Relaxed structures from a DFT study of the aqueous cleavage of the Ge-Si bond of Ge(SiH3)(OH)2-SiH3 (a cluster model of SiGe) by two HF; 3 further explicit waters, its parts already together

They can include metastable forms and fragments. Learned potentials proposed many of the starting structures.

The reactants' complex (2 F, 1 Ge, 16 H, 5 O and 2 Si atoms, singlet), relaxed in B3LYP-D4 in a continuum of water:
26
pbc="F F F"
O -0.777 1.06 -0.641
Ge -1.292 0.247 0.935
O -0.689 -1.479 0.789
Si -3.694 0.284 0.838
Si 0.054 1.162 2.704
F -0.97 -0.111 -2.715
F 1.62 1.908 -0.387
O 2.74 -0.088 -0.97
O 1.593 -0.893 -3.197
O 1.985 -1.909 0.741
H -0.902 0.395 -1.805
H -1.191 -2.017 0.156
H -4.119 -0.367 -0.426
H -4.236 -0.452 2.005
H -4.141 1.697 0.867
H -0.554 0.766 3.998
H 0.065 2.639 2.581
H 1.425 0.611 2.596
H 0.154 1.437 -0.579
H 2.224 0.873 -0.684
H 2.484 -0.791 -0.286
H 2.339 -0.39 -1.845
H 1.919 -0.442 -3.991
H 0.652 -0.618 -3.109
H 2.307 -1.734 1.639
H 1.002 -1.786 0.788

The products' complex (2 F, 1 Ge, 16 H, 5 O and 2 Si atoms, singlet), relaxed in B3LYP-D4 in a continuum of water:
26
pbc="F F F"
O 0.349 1.137 -1.383
Ge -1.06 1.049 -0.32
O -0.973 -0.568 0.465
Si -3.137 1.728 -1.299
Si -0.829 -2.664 -2.071
F -0.653 2.149 1.06
F 1.71 -0.555 3.493
O 2.636 0.525 -0.041
O 1.419 -1.51 1.309
O 1.934 1.922 2.184
H -1.644 -1.482 -2.44
H 1.997 -0.944 0.742
H -4.182 1.47 -0.285
H -3.01 3.168 -1.613
H -3.326 0.906 -2.513
H -0.807 -3.608 -3.22
H -1.427 -3.349 -0.901
H 0.559 -2.248 -1.765
H 3.519 0.685 -0.408
H 0.504 -1.251 1.026
H 2.539 1.119 0.749
H 1.208 0.899 -0.943
H -1.781 -0.821 0.941
H 1.579 -0.997 2.563
H 1.857 1.151 2.782
H 1.02 2.088 1.886

An intermediate (2 F, 1 Ge, 16 H, 5 O and 2 Si atoms, singlet), relaxed in B3LYP-D4 in a continuum of water:
26
pbc="F F F"
O -1.234 -0.487 0.799
Ge 0.188 0.642 1.05
O -1.199 2.053 -0.48
Si 1.874 0.614 -0.668
Si -0.34 2.415 2.58
F -0.07 -1.682 -2.739
F 1.02 -0.587 2.191
O -1.505 0.639 -2.764
O 1.656 -3 1.028
O -0.484 -2.623 -0.602
H -1.998 -0.022 0.422
H -0.797 2.9 -0.728
H 2.366 -0.773 -0.838
H 1.361 1.152 -1.946
H 2.98 1.473 -0.172
H 0.021 3.711 1.956
H 0.425 2.229 3.838
H -1.796 2.37 2.857
H -0.998 -0.204 -2.766
H -0.219 -2.125 -1.781
H -1.322 1.559 -1.335
H -2.425 0.379 -2.925
H 1.527 -3.728 1.655
H 1.488 -2.184 1.546
H -0.858 -1.859 -0.08
H 0.338 -2.864 -0.098

An intermediate (2 F, 1 Ge, 16 H, 5 O and 2 Si atoms, singlet), relaxed in B3LYP-D4 in a continuum of water:
26
pbc="F F F"
O 0.591 1.266 0.368
Ge -0.255 0.573 1.784
O 0.764 -0.882 2.121
Si -2.636 0.338 1.617
Si -1.548 1.88 -1.985
F 0.232 1.671 3.104
F 2.955 1.212 -0.165
O 1.198 -2.262 -0.052
O -0.7 -1.402 -1.526
O 3.376 -1.342 -1.013
H -0.039 1.369 -0.443
H 0.454 -1.411 2.876
H -3.125 -0.032 2.964
H -2.871 -0.73 0.624
H -3.153 1.65 1.177
H -1.182 2.056 -3.448
H -2.98 1.401 -2.157
H -1.832 3.33 -1.635
H 1.972 1.23 0.071
H 0.435 -1.919 -0.658
H 1.069 -1.793 0.835
H 2.092 -1.925 -0.443
H -0.786 -0.415 -1.482
H -1.553 -1.737 -1.206
H 3.356 -0.401 -0.73
H 4.165 -1.723 -0.596

An intermediate (2 F, 1 Ge, 16 H, 5 O and 2 Si atoms, singlet), relaxed in B3LYP-D4 in a continuum of water:
26
pbc="F F F"
O -0.758 -1.655 0.353
Ge -0.183 -0.021 1.106
O 1.616 -0.429 1.089
Si -1.041 0.04 3.341
Si -0.736 1.524 -0.633
F 0.828 2 1.962
F -0.08 4.044 2.602
O 0.313 -2.221 -1.853
O -1.182 -1.304 -3.777
O 2.447 -0.876 -1.429
H -0.7 -2.408 0.963
H 2.07 0.329 1.496
H -1.848 1.272 3.51
H 0.099 0.043 4.29
H -1.899 -1.144 3.608
H -1.548 0.871 -1.694
H -1.514 2.649 -0.059
H 0.523 2.034 -1.229
H 0.316 3.136 2.316
H -0.25 -1.844 -2.609
H -0.177 -2.028 -0.948
H 1.186 -1.679 -1.792
H -0.728 -1.269 -4.635
H -1.447 -0.387 -3.595
H 2.224 -0.647 -0.484
H 2.47 -0.029 -1.901
